Relaxed structures from a DFT study of the aqueous cleavage of the Sn-O bond of Sn(OH)3-OZn(OH)(H2O)2 (a cluster model of an oxide of In, Ga, Zn or Sn, such as IGZO or ITO) by HF with H3O⁺; 3 further explicit waters, its parts already together

They can include metastable forms and fragments. Learned potentials proposed many of the starting structures.

The reactants' complex (1 F, 18 H, 11 O, 1 Sn and 1 Zn atoms, charge +1, singlet), relaxed in B3LYP-D4 in a continuum of water:
32
pbc="F F F"
O 0.304 -2.052 1.993
Zn 1.202 -0.315 1.226
O 2.787 -0.643 2.515
O 2.339 1.256 0.401
O 0.966 -1.065 -0.652
Sn -0.856 -1.374 -1.552
O -1.124 -2.771 -0.08
O -2.481 -0.355 -0.824
O -1.139 -2.624 -3.087
F -2.714 -0.158 1.545
O 0.868 2.221 -1.63
O -0.505 3.144 0.538
O -0.325 0.156 -2.796
O -0.261 0.895 1.944
H -0.329 -2.398 1.291
H 3.659 -0.347 2.204
H 2.904 -1.561 2.812
H 2.52 1.983 1.017
H 1.864 1.663 -0.375
H -2.06 -3 0.034
H -2.59 0.516 -1.243
H -1.384 -3.507 -2.763
H -2.627 -0.247 0.508
H 1.251 2.801 -2.304
H 0.406 1.479 -2.119
H 1.562 -0.598 -1.261
H -0.094 2.897 -0.326
H -1.429 3.356 0.337
H -0.226 -1.906 2.792
H -0.981 0.322 -3.492
H -0.358 1.754 1.439
H -1.152 0.476 1.911

The products' complex (1 F, 18 H, 11 O, 1 Sn and 1 Zn atoms, charge +1, singlet), relaxed in B3LYP-D4 in a continuum of water:
32
pbc="F F F"
O -2.718 -2.38 -1.495
Zn -1.284 -1.116 -0.741
O -1.968 0.545 0.209
O 0.681 -1.585 -0.976
O -1.263 -0.073 -2.595
Sn 1.665 1.546 0.958
O -0.065 1.158 1.926
O 1.93 0.744 -0.87
O 2.669 -0.049 1.752
F 0.641 3.082 0.039
O 1.312 -2.325 1.569
O -1.335 -2.189 1.093
O 2.928 2.876 1.745
O -1.312 2.459 -1.65
H -2.712 -3.29 -1.154
H -1.3 0.787 0.921
H -1.967 1.32 -0.399
H 1.024 -2.027 -0.161
H 1.195 -0.726 -1.02
H 0.06 0.416 2.54
H 1.569 1.33 -1.556
H -1.198 0.902 -2.434
H -1.755 3.239 -2.016
H 1.855 -1.498 1.726
H 1.827 -3.072 1.906
H -0.512 -0.305 -3.164
H -1.873 -1.766 1.78
H -0.417 -2.262 1.463
H -2.757 -2.453 -2.464
H 2.662 3.781 1.51
H 2.983 0.144 2.649
H -0.566 2.788 -1.092

An intermediate (1 F, 18 H, 11 O, 1 Sn and 1 Zn atoms, charge +1, singlet), relaxed in B3LYP-D4 in a continuum of water:
32
pbc="F F F"
O 0.032 2.213 1.77
Zn 1.312 0.98 0.64
O 2.627 2.563 0.54
O 2.561 -0.075 -0.692
O -0.249 0.39 -0.496
Sn -0.889 -1.631 -0.521
O -2.686 -0.928 0.133
O -0.156 -2.13 1.335
O -1.58 -1.207 -2.614
F -1.607 -3.48 -0.881
O -0.041 0.876 -3.209
O 1.597 -0.402 2.136
O 0.911 -1.991 -1.408
O -2.309 0.957 2.05
H -0.853 1.766 1.911
H 2.236 3.45 0.605
H 3.212 2.581 -0.236
H 3.375 -0.412 -0.288
H 2.038 -0.88 -0.995
H -3.279 -1.652 0.389
H -0.876 -2.215 1.98
H 0.112 0.875 -2.236
H -3.066 1.56 2.007
H -1.062 -0.444 -3.009
H 0.808 0.622 -3.603
H -1.011 0.965 -0.324
H 1.356 -0.062 3.013
H 0.921 -1.131 1.921
H 0.365 2.444 2.651
H 1.203 -2.903 -1.261
H -2.52 -0.961 -2.665
H -2.484 0.263 1.359

An intermediate (1 F, 18 H, 11 O, 1 Sn and 1 Zn atoms, charge +1, singlet), relaxed in B3LYP-D4 in a continuum of water:
32
pbc="F F F"
O 2.58 -0.269 -0.144
Zn 1.314 0.889 1.035
O 1.137 -0.477 2.531
O -0.091 2.192 1.912
O -0.13 0.457 -0.424
Sn -0.97 -1.837 -0.563
O -0.692 -1.911 1.465
O -2.806 -0.993 -0.2
O -1.026 -1.503 -2.587
F -1.634 -3.731 -0.706
O 0.519 0.647 -2.923
O 2.719 2.373 1.156
O 1.021 -2.277 -0.73
O -2.372 1.522 0.551
H 3.38 -0.578 0.307
H 1.936 -1.014 2.658
H 0.42 -1.113 2.175
H -1.01 2.016 1.597
H -0.121 2.139 2.881
H -1.53 -1.755 1.928
H -3.364 -1.013 -0.994
H 0.18 0.673 -1.369
H -2.933 2.157 0.081
H -0.075 -0.148 -3.019
H 0.082 1.362 -3.411
H -0.938 1.013 -0.25
H 3.41 2.359 0.472
H 2.378 3.282 1.179
H 2.051 -1.096 -0.394
H 1.218 -2.581 -1.63
H -1.937 -1.391 -2.905
H -2.714 0.609 0.325
